Relaxed point defects in AuO4Sc2Li2Cl (R-3m)

Each is one defect in a periodic cell, named by the atoms that it adds and removes. Nearby atoms may have rearranged, and its site needn't be the most stable one. Unless it was free, the lattice is the bulk crystal's, which may come from another functional.

O in place of one Au atom (Au8Cl9Li18O37Sc18, charge -1), loosely relaxed in r2SCAN:
90
Lattice="-4.8143 -8.3387 0 4.8143 -8.3387 0 1.6048 -4.6326 14.0552" pbc="T T T"
Au -1.598 -13.888 0.025
Au 3.157 -11.191 0.024
Au -3.202 -11.115 0.023
Au 0.006 -11.116 0.01
Au 1.516 -8.345 0.024
O 1.594 -13.895 2.029
O -1.606 -8.352 2.025
O 0.01 -5.554 2.047
O -0.002 -16.679 2.116
O -1.612 -13.902 2.058
O -3.216 -11.126 2.056
O 0.001 -11.12 2.056
O 3.202 -11.136 2.063
O 1.588 -8.339 2.061
Sc 0.001 -14.873 3.014
Sc -3.251 -9.243 3.01
Sc 3.241 -9.249 2.998
Sc -1.613 -6.492 3.016
Sc -1.601 -12.043 3.068
Sc 1.594 -12.048 3.082
Sc -0.008 -9.274 3.08
Sc 1.604 -6.494 3.074
Sc -0.006 -3.704 3.075
O 1.64 -15.734 4.161
O -0.009 -12.97 4.164
O 3.209 -12.995 4.155
O -1.607 -10.201 4.163
O 1.596 -10.196 4.171
O 4.8 -10.213 4.179
O -0.02 -7.404 4.152
O 3.183 -7.417 4.177
O 1.607 -4.633 4.163
Li -0.051 -16.712 5.486
Li -1.589 -13.888 5.474
Li 1.624 -13.948 5.462
Li -3.193 -11.106 5.475
Li -0.01 -11.124 5.486
Li 3.221 -11.066 5.482
Li 1.655 -8.356 5.478
Li -1.642 -8.301 5.46
Li -0.036 -5.581 5.484
Cl 1.588 -17.597 7.008
Cl 0 -14.844 7.002
Cl 1.618 -12.059 7.009
Cl -0.004 -9.245 7.007
Cl 1.608 -6.477 7.018
Cl 0.009 -3.709 7.019
Cl 3.219 -14.819 7.079
Cl -1.601 -12.042 7.066
Cl 3.205 -9.268 7.104
Li 0.042 -13.054 8.523
Li 1.537 -10.233 8.508
Li -1.64 -10.109 8.519
Li 1.602 -15.753 8.59
Li 3.263 -12.921 8.602
Li 4.849 -10.271 8.635
Li 0.074 -7.383 8.604
Li 3.163 -7.337 8.635
Li 1.566 -4.66 8.618
O 0.048 -11.084 9.832
O 0.014 -16.665 9.926
O -1.569 -13.91 9.882
O 1.612 -13.903 9.882
O -3.21 -11.081 9.892
O 3.273 -11.136 9.944
O -1.609 -8.325 9.882
O 1.617 -8.268 9.943
O 0.049 -5.53 9.979
Sc -1.524 -11.997 10.849
Sc 1.625 -17.608 11.012
Sc 0.003 -14.8 11.012
Sc 3.209 -14.821 11.013
Sc 1.633 -12.03 10.976
Sc 3.222 -9.253 10.984
Sc 0.027 -9.243 10.973
Sc 4.852 -12.086 11.188
Sc 1.584 -6.43 11.189
O 1.611 -15.744 12.015
O 3.101 -12.977 12.032
O 0.017 -12.929 11.974
O -1.562 -10.194 11.971
O 1.619 -10.18 11.994
O 4.827 -10.174 12.045
O -0.065 -7.497 12.03
O 3.229 -7.404 12.045
O -2.902 -12.8 12.051
O 5.598 -13.437 12.689
Au -0.009 -12.953 14.027
Au -1.592 -10.207 14.027
Au 1.615 -10.183 14.047

O in place of one Au atom (Au8Cl9Li18O37Sc18, charge -3), loosely relaxed in r2SCAN:
90
Lattice="-4.8143 -8.3387 0 4.8143 -8.3387 0 1.6048 -4.6326 14.0552" pbc="T T T"
O -2.972 -6.879 0.01
Au -1.416 -8.577 0.077
O -1.622 -13.941 2.047
O -3.211 -11.156 2.028
O 3.196 -11.157 2.031
O -0.007 -11.122 2.041
O 1.611 -8.38 2.038
O -0.013 -5.614 2.03
O -0.007 -16.725 2.145
O -1.564 -8.425 2.114
O 1.614 -13.925 2.348
Sc 0.006 -14.903 3.023
Sc -3.257 -9.288 3.035
Sc 3.242 -9.283 3.03
Sc -0.01 -3.747 3.029
Sc -1.61 -12.084 3.069
Sc 1.603 -12.09 3.099
Sc 0.021 -9.306 3.129
Sc -1.622 -6.523 3.068
Sc 1.604 -6.532 3.055
O 1.593 -4.667 4.14
O 1.624 -15.853 4.227
O -0.075 -12.961 4.204
O 3.282 -12.975 4.19
O -1.6 -10.26 4.181
O 4.816 -10.277 4.167
O 1.616 -10.22 4.174
O 0.029 -7.445 4.174
O 3.17 -7.434 4.181
Li 0.038 -16.679 5.511
Li 1.561 -13.958 5.49
Li -1.589 -13.923 5.469
Li -0.058 -11.159 5.497
Li -3.236 -11.124 5.474
Li 3.253 -11.141 5.459
Li -1.668 -8.382 5.491
Li 1.614 -8.328 5.493
Li -0.007 -5.54 5.456
Cl 1.605 -12.077 6.933
Cl -0.011 -14.834 7.03
Cl -1.626 -12.069 7.04
Cl -3.213 -9.293 7.026
Cl -0.018 -9.276 6.989
Cl 3.207 -9.276 6.993
Cl -1.616 -6.495 6.961
Cl 1.587 -6.479 6.992
Cl -0.006 -3.731 7.002
Li 1.616 -10.269 8.525
Li -0.048 -7.354 8.544
Li 1.663 -15.757 8.562
Li 3.202 -13.011 8.557
Li 4.773 -10.23 8.591
Li 3.13 -7.389 8.611
Li -0.059 -12.848 8.662
Li 1.675 -4.563 8.711
Li -1.718 -10.442 8.759
O 1.325 -19.359 9.736
O 0.248 -11.072 9.688
O -1.638 -14.047 9.822
O 1.59 -13.897 9.843
O 1.626 -8.311 9.827
O -1.655 -8.225 9.794
O -0.056 -5.572 9.834
O -0.057 -16.668 9.863
O 3.175 -11.103 9.854
Sc -0.013 -9.296 10.794
Sc 1.576 -17.637 10.923
Sc -0.064 -14.809 10.878
Sc 1.57 -12.016 10.908
Sc 4.827 -12.041 10.942
Sc 3.19 -14.824 10.998
Sc 3.167 -9.259 10.959
Sc 1.588 -6.432 10.972
O -1.589 -10.233 11.522
O 1.552 -15.726 11.993
O 3.185 -12.958 11.981
O 1.547 -10.18 11.975
O 4.761 -10.187 11.991
O -0.026 -7.463 11.956
O 3.178 -7.404 12.007
O 1.428 -4.701 12.015
O 0.107 -13.079 12.065
Sc -1.685 -12.049 12.263
Au 2.673 -17.908 14.041
Au 1.545 -15.62 14.038
Au 3.237 -12.964 14.029
Au 1.592 -10.2 14.024
Au 4.724 -10.227 14.043
Au -0.022 -7.495 14.012
Au 3.169 -7.443 14.041

O in place of one Au atom (Au8Cl9Li18O37Sc18, charge -2, atomic moments summing to 0.9 μB), relaxed in r2SCAN:
90
Lattice="-4.8143 -8.3387 0 4.8143 -8.3387 0 1.6048 -4.6326 14.0552" pbc="T T T"
Au 1.364 -13.536 0.011
Au 0.012 -11.104 -0.001
Au -1.422 -8.7 0.013
O -1.633 -13.907 2.038
O -3.226 -11.141 2.038
O 1.594 -8.356 2.048
O -0.022 -5.579 2.037
O -0.027 -16.697 2.136
O 1.565 -13.86 2.082
O -0.016 -11.131 2.065
O 3.189 -11.126 2.05
O -1.593 -8.396 2.082
Sc -0.018 -14.879 3.003
Sc -3.268 -9.26 3.008
Sc 3.23 -9.256 3.034
Sc -1.639 -6.504 3.017
Sc -0.023 -3.718 3.047
Sc -1.623 -12.059 3.081
Sc 1.583 -12.053 3.095
Sc -0.013 -9.284 3.09
Sc 1.586 -6.506 3.055
O 1.612 -15.75 4.153
O -0.037 -12.973 4.18
O 3.206 -12.989 4.152
O -1.619 -10.225 4.179
O 1.588 -10.203 4.184
O 4.802 -10.245 4.176
O -0.019 -7.415 4.152
O 3.166 -7.401 4.176
O 1.576 -4.652 4.151
Li -0.023 -16.678 5.51
Li -1.605 -13.941 5.477
Li 1.56 -13.924 5.468
Li -3.254 -11.101 5.476
Li -0.037 -11.132 5.506
Li 3.201 -11.117 5.502
Li -1.645 -8.36 5.469
Li 1.593 -8.354 5.499
Li -0.01 -5.559 5.463
Cl 1.589 -17.61 7.024
Cl -0.015 -14.829 7.03
Cl -1.639 -12.06 7.021
Cl 1.57 -12.061 7.038
Cl 4.799 -12.06 7.027
Cl -0.033 -9.282 7.046
Cl 3.193 -9.272 7.012
Cl -1.613 -6.488 6.954
Cl 1.583 -6.489 7.02
Li 1.682 -15.706 8.529
Li 3.198 -13.013 8.579
Li 1.603 -10.196 8.574
Li 4.797 -10.226 8.598
Li -0.041 -7.387 8.579
Li 3.168 -7.408 8.595
Li -0.173 -12.932 8.695
Li -1.669 -10.343 8.689
Li 1.682 -4.59 8.696
O -0.069 -16.71 9.846
O 1.629 -13.926 9.83
O -1.625 -8.294 9.826
O -0.045 -5.58 9.846
O -1.604 -13.984 9.87
O -3.293 -11.063 9.869
O 3.166 -11.115 9.865
O 1.583 -8.368 9.864
O -0.051 -11.146 9.984
Sc 1.554 -17.6 10.903
Sc -0.027 -14.859 10.901
Sc 1.591 -12.06 10.948
Sc -0.024 -9.261 10.94
Sc 3.197 -14.827 10.998
Sc 4.846 -12.064 10.993
Sc 3.164 -9.286 10.987
Sc 1.599 -6.442 10.993
Sc -1.588 -12.026 11.662
O 1.505 -4.685 11.943
O 1.581 -15.757 11.985
O 0.165 -13.151 11.989
O 3.2 -12.97 11.996
O 1.568 -10.208 12.002
O 4.781 -10.19 12.003
O -1.681 -9.945 11.979
O -0.007 -7.415 11.996
O 3.191 -7.432 12.001
O -1.31 -11.855 13.638
Au 3.215 -12.971 14.045
Au 1.598 -10.207 14.044
Au 4.759 -10.202 14.044
Au 0.005 -7.414 14.046
Au 3.172 -7.448 14.043

Cl in place of one O atom (Au9Cl10Li18O35Sc18, charge +1), loosely relaxed in r2SCAN:
90
Lattice="-4.8143 -8.3387 0 4.8143 -8.3387 0 1.6048 -4.6326 14.0552" pbc="T T T"
Au -1.606 -13.891 0.018
Au -3.201 -11.125 0.02
Au -0.005 -11.12 0.019
Au -1.606 -8.316 0.033
Au 1.603 -8.342 0.002
Au -3.193 -5.572 0.036
Au -0.032 -5.579 0.038
Au -1.605 -2.781 0
Au 0 -0.006 0.005
O 0.007 -16.675 2.046
O -1.597 -13.896 2.049
O -3.203 -11.115 2.049
O 0.006 -11.116 2.049
O 3.212 -11.118 2.04
O 1.605 -8.339 2.042
O 1.609 -13.897 2.063
O -1.599 -8.338 2.062
O 0 -5.561 2.064
Sc 3.214 -9.264 3.046
Sc 0.004 -14.825 3.064
Sc -1.599 -12.043 3.058
Sc 1.61 -12.042 3.057
Sc -3.205 -9.264 3.061
Sc 0.006 -9.265 3.06
Sc -1.604 -6.488 3.074
Sc 1.613 -6.488 3.051
Sc 0.003 -3.7 3.051
O 4.816 -10.191 4.144
O 3.21 -7.413 4.145
O 1.604 -15.753 4.158
O 0.001 -12.965 4.161
O 3.214 -12.967 4.161
O -1.6 -10.197 4.162
O 1.606 -10.193 4.156
O 0.008 -7.412 4.161
O 1.608 -4.631 4.153
Li 0.006 -5.557 5.419
Li 0 -16.68 5.476
Li -1.593 -13.875 5.467
Li 1.59 -13.87 5.474
Li -3.182 -11.123 5.466
Li -0.001 -11.123 5.501
Li 3.184 -11.12 5.462
Li -1.595 -8.365 5.474
Li 1.593 -8.355 5.463
Cl 0.003 -14.809 6.977
Cl -3.196 -9.279 6.981
Cl 3.192 -9.275 6.974
Cl -1.582 -6.471 6.973
Cl 1.578 -6.468 6.971
Cl -0.002 -3.736 6.97
Cl -1.607 -12.048 7.058
Cl 1.606 -12.046 7.066
Cl 0 -9.263 7.057
Li 1.789 -15.671 8.435
Li 4.802 -10.403 8.443
Li 3.041 -7.312 8.42
Li -0.007 -13.011 8.544
Li 3.233 -12.986 8.525
Li -1.63 -10.179 8.542
Li 1.628 -10.17 8.541
Li 0 -7.39 8.524
Li 1.583 -4.634 8.528
Cl -0.005 -16.68 9.576
O -1.591 -13.898 9.941
O 1.586 -13.903 9.942
O -3.208 -11.112 9.937
O -0.003 -11.121 9.894
O 3.205 -11.107 9.939
O -1.617 -8.354 9.937
O 1.611 -8.355 9.935
O -0.002 -5.563 9.9
Sc 1.609 -12.051 10.949
Sc 3.21 -14.826 11.021
Sc 4.813 -12.055 11.025
Sc -1.615 -12.049 10.958
Sc -0.002 -9.261 10.953
Sc 1.599 -6.489 11.016
Sc 1.715 -17.675 11.181
Sc -0.003 -14.695 11.186
Sc 3.087 -9.335 11.187
O 1.583 -15.767 12.019
O 3.201 -12.973 12.011
O -0.001 -12.898 12.043
O -1.543 -10.229 12.044
O 1.534 -10.235 12.046
O 4.81 -10.173 12.019
O -0.002 -7.421 12.009
O 3.226 -7.427 12.021
O 1.608 -4.638 12.013

Cl in place of one Li atom (Au9Cl10Li17O36Sc18, charge -2), loosely relaxed in r2SCAN:
90
Lattice="-4.8143 -8.3387 0 4.8143 -8.3387 0 1.6048 -4.6326 14.0552" pbc="T T T"
Au 1.552 -13.897 0.01
Au 0.008 -11.132 0.043
Au 3.177 -11.099 0.032
Au -1.617 -8.396 0.011
Au 1.607 -8.393 0.04
Au 4.809 -8.349 0.118
O 0.002 -5.59 1.822
O -1.501 -13.9 2.011
O 1.509 -13.897 2.029
O -3.135 -11.068 2.006
O 3.141 -11.065 2.043
O -1.626 -8.459 2.032
O 0.014 -11.133 2.089
O 1.64 -8.454 2.052
O 0.002 -16.693 2.165
Sc -1.584 -6.499 2.83
Sc 1.596 -6.489 2.833
Sc 0.008 -3.75 2.814
Sc -1.611 -12.077 3.064
Sc 1.63 -12.079 3.096
Sc 0.006 -9.266 3.103
Sc 0.005 -14.887 3.283
Sc -3.243 -9.271 3.262
Sc 3.253 -9.267 3.283
O 3.254 -13.025 4.031
O 0.006 -7.384 4.038
O 1.572 -4.669 4.023
O -2.865 -7.228 4.091
O 2.871 -7.217 4.091
O 0.006 -2.288 4.071
O -0.003 -12.994 4.222
O -1.619 -10.22 4.219
O 1.62 -10.207 4.235
Cl 0.005 -16.734 5.148
Li -0.015 -5.557 5.209
Li -3.331 -11.166 5.427
Li -1.673 -14.009 5.469
Li 1.704 -14.016 5.463
Li -0.01 -11.14 5.485
Li 3.338 -11.093 5.486
Li -1.701 -8.221 5.489
Li 1.656 -8.195 5.467
Cl 1.629 -12.054 6.972
Cl -1.63 -12.048 6.994
Cl -0.007 -9.238 6.952
Cl 0.004 -3.725 7.03
Cl -1.577 -6.467 7.066
Cl 1.577 -6.457 7.061
Cl 0 -14.704 7.304
Cl -3.118 -9.304 7.397
Cl 3.12 -9.297 7.416
Li 1.435 -10.276 8.508
Li 4.831 -10.284 8.544
Li 1.611 -15.689 8.578
Li -0.028 -12.859 8.572
Li 3.226 -12.935 8.587
Li -1.481 -10.276 8.56
Li 0.019 -7.441 8.586
Li 3.187 -7.317 8.551
Li 1.606 -4.601 8.61
O 1.629 -13.893 9.942
O 3.236 -11.191 9.927
O -0.018 -11.122 9.868
O 1.54 -8.279 9.932
O 0.018 -16.64 9.954
O -1.642 -13.873 9.961
O -3.219 -11.175 9.968
O -1.572 -8.301 9.953
O 0.003 -5.542 9.961
Sc 3.209 -9.254 10.884
Sc 1.6 -17.595 10.968
Sc -0.003 -14.823 11.014
Sc 3.208 -14.817 11.037
Sc 1.614 -12.058 10.993
Sc -0.015 -9.238 11.015
Sc -1.624 -12.049 11.058
Sc 4.809 -12.047 11.079
Sc 1.593 -6.476 11.052
O 1.619 -10.182 11.897
O 1.601 -15.756 12.034
O 0.008 -12.96 12.017
O -1.611 -10.18 12.012
O 4.792 -10.157 11.989
O -0.008 -7.41 12.049
O 3.206 -7.438 11.994
O 3.187 -12.968 12.052
O 1.605 -4.632 12.102
Au 1.614 -10.199 13.896
Au 0.046 -18.514 14.04
Au -1.562 -15.739 14.038

Cl in place of one Li atom (Au9Cl10Li17O36Sc18, charge -4), loosely relaxed in r2SCAN:
90
Lattice="-4.8143 -8.3387 0 4.8143 -8.3387 0 1.6048 -4.6326 14.0552" pbc="T T T"
Au -1.534 -13.854 0.005
Au 1.665 -8.256 0.072
Au -1.553 -2.779 0.06
Au 4.797 -8.363 0.156
O 1.57 -13.811 1.929
O 0.189 -5.523 1.883
O -1.535 -8.449 1.955
O -1.456 -13.866 2.078
O -3.062 -11.047 2.062
O 3.225 -11.012 2.091
O 1.754 -8.362 2.12
O 0.058 -16.686 2.216
O 0.008 -11.159 2.303
Sc -1.52 -6.46 2.586
Sc 0.063 -3.68 2.869
Sc 1.657 -12.028 3.046
Sc 0.078 -9.276 3.01
Sc 1.69 -6.463 3.006
Sc 0.105 -14.845 3.23
Sc -1.551 -12.05 3.155
Sc -3.151 -9.219 3.271
Sc 3.309 -9.239 3.319
O -2.754 -7.142 3.868
O 3.302 -12.988 4.023
O 0.064 -7.381 4.058
O 1.562 -4.617 4.108
O 0.02 -2.157 4.131
O 1.667 -10.176 4.242
O -1.561 -10.12 4.248
O 3.07 -7.278 4.194
O 0.127 -13.059 4.268
Li 1.913 -13.924 5.2
Li -1.486 -8.086 5.231
Li 0.011 -5.531 5.219
Cl 0.506 -16.589 5.405
Li -3.404 -11.225 5.415
Li 3.316 -11.192 5.43
Li 1.561 -8.227 5.447
Li 0.063 -11.038 5.47
Li -1.356 -14.272 5.703
Cl -1.66 -12.083 6.868
Cl -1.616 -6.474 6.916
Cl 1.574 -12.117 6.968
Cl 3.011 -9.341 7.031
Cl -0.117 -9.231 6.985
Cl 4.78 -12.053 7.072
Cl 1.546 -6.477 7.058
Cl -0.088 -14.805 7.779
Cl 1.578 -17.672 7.947
Li -0.057 -12.699 8.51
Li -1.389 -10.439 8.481
Li 1.963 -15.499 8.648
Li 1.519 -10.211 8.595
Li 4.361 -10.212 8.607
Li 2.951 -7.724 8.615
Li 3.183 -13.016 8.728
Li -0.084 -7.367 8.73
Li 1.568 -4.635 8.718
O -0.428 -16.865 9.839
O -0.089 -11.153 9.809
O 1.699 -13.846 9.9
O 3.125 -11.167 9.899
O 1.493 -8.349 9.897
O -1.51 -8.198 9.927
O -1.862 -13.83 9.951
O -3.292 -11.378 9.968
O -0.088 -5.581 9.985
Sc 1.48 -17.647 10.612
Sc -0.127 -14.887 10.655
Sc 1.53 -12.106 10.963
Sc -0.109 -9.254 10.957
Sc 1.499 -6.499 11.041
Sc -1.734 -12.099 11.129
Sc 4.734 -12.09 11.055
Sc 3.127 -9.286 11.156
Sc 3.035 -14.897 11.343
O 1.309 -15.909 11.516
O -0.064 -13.089 11.904
O 1.439 -10.26 11.945
O -1.761 -10.149 11.88
O 4.795 -10.203 11.991
O 3.161 -7.385 11.995
O 3.116 -12.876 12.071
O 0.01 -7.496 12.07
O 1.5 -4.681 12.163
Au 3.062 -18.391 13.94
Au 1.61 -10.206 13.942
Au 2.109 -15.403 13.966
Au 0.038 -13.172 13.961
Au -1.512 -15.724 14.052

Cl in place of one Sc atom (Au9Cl10Li18O36Sc17, charge -2), loosely relaxed in r2SCAN:
90
Lattice="-4.8143 -8.3387 0 4.8143 -8.3387 0 1.6048 -4.6326 14.0552" pbc="T T T"
Au -4.8 -8.339 0.017
Au 1.589 -8.343 0.018
O 3.215 -5.907 1.867
O 1.609 -13.881 1.997
O 3.221 -11.067 2.007
O -3.326 -11.007 1.979
O 0.123 -11.017 1.975
O -1.599 -8.29 2.011
O 0.002 -5.542 1.998
O 0.027 -16.661 2.061
O 1.589 -8.329 2.06
Sc 1.588 -11.979 2.95
Sc -0.01 -14.789 2.995
Sc 3.218 -9.242 3.043
Sc 1.618 -6.455 2.991
Sc 0.041 -3.644 2.964
Sc -3.135 -9.303 3.06
Sc -0.062 -9.308 3.056
Sc -1.601 -6.451 3.072
O 3.214 -12.944 4.128
O 1.602 -15.691 4.155
Cl -1.581 -12.821 4.233
O 1.608 -10.169 4.175
O 4.821 -10.168 4.175
O 3.208 -7.482 4.208
O 0.008 -7.355 4.154
O 0.327 -12.987 4.267
O -1.597 -9.86 4.299
O 1.302 -4.674 4.26
Li 0.061 -16.763 5.396
Li 1.652 -13.877 5.412
Li 3.208 -11.162 5.38
Li -3.115 -11.058 5.434
Li -0.054 -11.054 5.424
Li 1.555 -8.426 5.388
Li -1.592 -8.292 5.411
Li -0.031 -5.543 5.414
Li -1.616 -14.54 5.667
Cl 3.21 -14.806 7.04
Cl 1.608 -12.023 7.042
Cl 4.811 -12.023 7.035
Cl 3.209 -9.245 7.015
Cl 1.608 -17.594 7.071
Cl 0.043 -14.831 7.103
Cl 0.002 -9.254 7.06
Cl 1.557 -6.493 7.115
Cl -1.605 -12.029 7.239
Li 3.211 -12.937 8.542
Li 1.609 -10.191 8.532
Li 4.805 -10.191 8.526
Li 1.645 -15.763 8.566
Li 0.047 -12.951 8.559
Li -1.594 -10.171 8.555
Li -0.047 -7.432 8.578
Li 3.214 -7.414 8.57
Li 1.558 -4.606 8.564
O -0.01 -16.671 9.874
O -1.615 -13.915 9.916
O 1.602 -13.893 9.898
O -3.228 -11.125 9.902
O 0.007 -11.114 9.907
O 3.197 -11.127 9.883
O -1.608 -8.322 9.877
O 1.595 -8.338 9.891
O -0.01 -5.55 9.906
Sc 1.592 -17.604 10.974
Sc -0.011 -14.829 10.998
Sc 3.198 -14.816 11.004
Sc -1.617 -12.05 10.976
Sc 1.599 -12.045 10.997
Sc 4.805 -12.042 11.003
Sc -0.006 -9.267 10.989
Sc 3.203 -9.262 10.97
Sc 1.601 -6.486 11.002
O 4.802 -10.171 11.942
O 1.592 -15.763 11.975
O -0.011 -12.97 11.984
O 3.199 -12.971 12.005
O -1.616 -10.191 11.969
O 1.601 -10.186 11.978
O -0.011 -7.416 11.981
O 3.209 -7.427 11.984
O 1.6 -4.633 12
Au 3.203 -18.519 14.022
Au -1.608 -15.732 14.045
Au 1.612 -15.737 14.038
Au 4.814 -15.725 14.032
Au -0.002 -12.948 14.041
Au 4.808 -10.294 13.975
Au 1.606 -10.173 14.028

Cl in place of one Sc atom (Au9Cl10Li18O36Sc17, charge -4), relaxed in r2SCAN:
90
Lattice="-4.8143 -8.3387 0 4.8143 -8.3387 0 1.6048 -4.6326 14.0552" pbc="T T T"
Au 1.616 -13.863 0.01
Au 0.101 -11.07 0.006
Au 1.412 -8.419 0.047
Au 0 -5.525 0.014
Au 1.517 -2.724 0.011
Au 3.213 -11.064 0.054
Au -4.627 -8.383 0.053
Au -1.607 -8.335 0.058
O 3.212 -6.947 1.722
O 1.646 -13.85 2.036
O 0.338 -10.91 1.978
O -0.025 -5.51 2.039
O 1.271 -2.556 1.979
O 0.275 -16.676 2.1
O 3.217 -11.016 2.086
O 1.344 -8.354 2.095
O -1.596 -8.337 2.098
Cl -1.612 -12.787 2.291
Sc 3.22 -9.016 2.767
Sc -0.019 -14.691 3.003
Sc 1.627 -6.37 3.013
Sc -1.599 -6.487 3.13
Sc 1.586 -11.988 3.15
Sc -3.147 -9.336 3.193
Sc -0.049 -9.345 3.195
Sc 0.038 -3.653 3.153
O 1.63 -15.693 4.234
O 3.216 -12.964 4.192
O -0.01 -7.355 4.228
O 3.211 -7.363 4.214
O 1.624 -10.144 4.263
O 4.802 -10.133 4.26
O 0.286 -13.055 4.366
O -1.602 -10.008 4.405
O 1.33 -4.718 4.376
Li -1.609 -13.693 5.212
Li -0.04 -16.626 5.337
Li -3.067 -11.242 5.33
Li -0.113 -11.248 5.339
Li 1.662 -8.283 5.345
Li 1.625 -13.906 5.404
Li 3.218 -10.882 5.353
Li -0.01 -5.562 5.414
Li -1.611 -8.34 5.473
Cl 1.595 -17.591 7.135
Cl -0.007 -14.811 7.074
Cl 3.21 -14.807 7.121
Cl -1.606 -12.046 7.095
Cl 1.615 -12.02 7.128
Cl 4.801 -12.013 7.099
Cl 0.012 -9.253 7.098
Cl 3.207 -9.227 7.113
Cl 1.602 -6.469 7.127
Li 1.564 -15.723 8.537
Li 0.03 -12.995 8.537
Li -1.579 -10.162 8.527
Li 1.589 -10.178 8.537
Li 4.811 -10.207 8.549
Li 0.02 -7.43 8.544
Li 3.231 -7.351 8.543
Li 3.234 -12.921 8.558
Li 1.547 -4.609 8.558
O -0.008 -16.664 9.907
O -1.6 -13.907 9.929
O 1.585 -13.902 9.924
O -3.224 -11.139 9.937
O -0.007 -11.113 9.927
O 3.21 -11.133 9.937
O -1.594 -8.341 9.923
O 1.584 -8.336 9.926
O -0.002 -5.543 9.95
Sc 1.598 -17.6 10.988
Sc -0.005 -14.828 11.042
Sc 3.202 -14.83 11.01
Sc -1.609 -12.05 11.006
Sc 1.594 -12.049 11.013
Sc -0.007 -9.263 11.031
Sc 3.202 -9.259 10.986
Sc 1.6 -6.488 11.027
Sc 4.806 -12.045 11.091
O 1.594 -15.771 11.994
O -0.007 -12.968 12.024
O 3.17 -12.998 12.01
O -1.618 -10.193 12.001
O 1.605 -10.192 12.007
O 4.803 -10.135 11.974
O -0.008 -7.412 12.023
O 3.212 -7.433 11.999
O 1.628 -4.651 12.018
Au 4.791 -10.731 13.943

Cl in place of one Sc atom (Au9Cl10Li18O36Sc17, charge -3, atomic moments summing to 1 μB), loosely relaxed in r2SCAN:
90
Lattice="-4.8143 -8.3387 0 4.8143 -8.3387 0 1.6048 -4.6326 14.0552" pbc="T T T"
Au 3.427 -6.134 0.01
Au 1.205 -2.314 0.012
Au 3.2 -11.167 0.074
Au 4.765 -8.361 0.063
Au -1.61 -8.334 0.052
Au 1.548 -8.329 0.076
Au -3.195 -5.568 0.051
Au -0.034 -5.57 0.057
Cl -1.931 -12.226 0.308
O 0.304 -10.953 1.997
O 3.25 -6.041 2.031
O 1.208 -2.505 2.035
O 0.01 -16.675 2.121
O 1.617 -13.916 2.08
O 3.2 -11.141 2.129
O -1.613 -8.326 2.079
O 1.579 -8.341 2.131
O 0.006 -5.557 2.081
Sc 1.536 -12.056 3.13
Sc -0.045 -9.331 3.124
Sc 3.204 -9.273 3.092
Sc -1.588 -6.481 3.144
Sc 1.636 -6.443 3.145
Sc 0.056 -3.704 3.147
Sc -0.003 -14.786 3.184
Sc -3.175 -9.291 3.188
O 1.641 -15.733 4.246
O 3.216 -12.99 4.233
O -0.01 -7.405 4.231
O 0.178 -13.075 4.334
O 1.611 -10.19 4.282
O 4.772 -10.169 4.313
O -1.602 -9.999 4.333
O 3.209 -7.456 4.313
O 1.445 -4.728 4.315
Li -1.595 -13.725 5.331
Li -3.015 -11.235 5.307
Li -0.123 -11.199 5.332
Li -0.076 -16.73 5.503
Li 1.605 -13.882 5.452
Li 3.214 -11.094 5.468
Li -1.578 -8.359 5.455
Li 1.629 -8.363 5.467
Li 0.03 -5.546 5.452
Cl 1.602 -17.61 7.11
Cl -0.002 -14.833 7.113
Cl 3.212 -14.828 7.075
Cl -1.59 -12.045 7.06
Cl 1.606 -12.04 7.108
Cl 4.816 -12.044 7.119
Cl 0.01 -9.276 7.113
Cl 3.201 -9.274 7.133
Cl 1.611 -6.493 7.117
Li 1.616 -15.752 8.538
Li 3.191 -12.983 8.547
Li -0.017 -7.425 8.545
Li 1.637 -4.618 8.534
Li 0.018 -12.982 8.568
Li -1.606 -10.181 8.563
Li 1.608 -10.2 8.607
Li 4.82 -10.189 8.558
Li 3.216 -7.416 8.561
O -1.592 -13.874 9.899
O 1.605 -13.886 9.924
O -3.173 -11.138 9.898
O 0.01 -11.127 9.945
O 3.192 -11.11 9.936
O -1.584 -8.36 9.92
O 1.615 -8.374 9.936
O -0.01 -5.575 9.898
O 0 -16.692 9.951
Sc 1.613 -17.619 11.013
Sc 0.002 -14.83 11.014
Sc 3.217 -14.832 11.02
Sc -1.601 -12.052 11.017
Sc 1.617 -12.051 11.037
Sc 4.814 -12.06 10.969
Sc 0.008 -9.27 11.03
Sc 1.6 -6.493 10.968
Sc 3.226 -9.267 11.074
O 1.632 -15.751 11.97
O 0.001 -12.983 12.035
O 3.219 -12.975 12.023
O 4.861 -10.275 11.973
O -1.601 -10.202 12.035
O 0.012 -7.42 12.02
O 3.167 -7.347 11.969
O 1.596 -4.648 12.017
O 1.611 -10.195 12.052
Au 1.967 -15.577 14.031
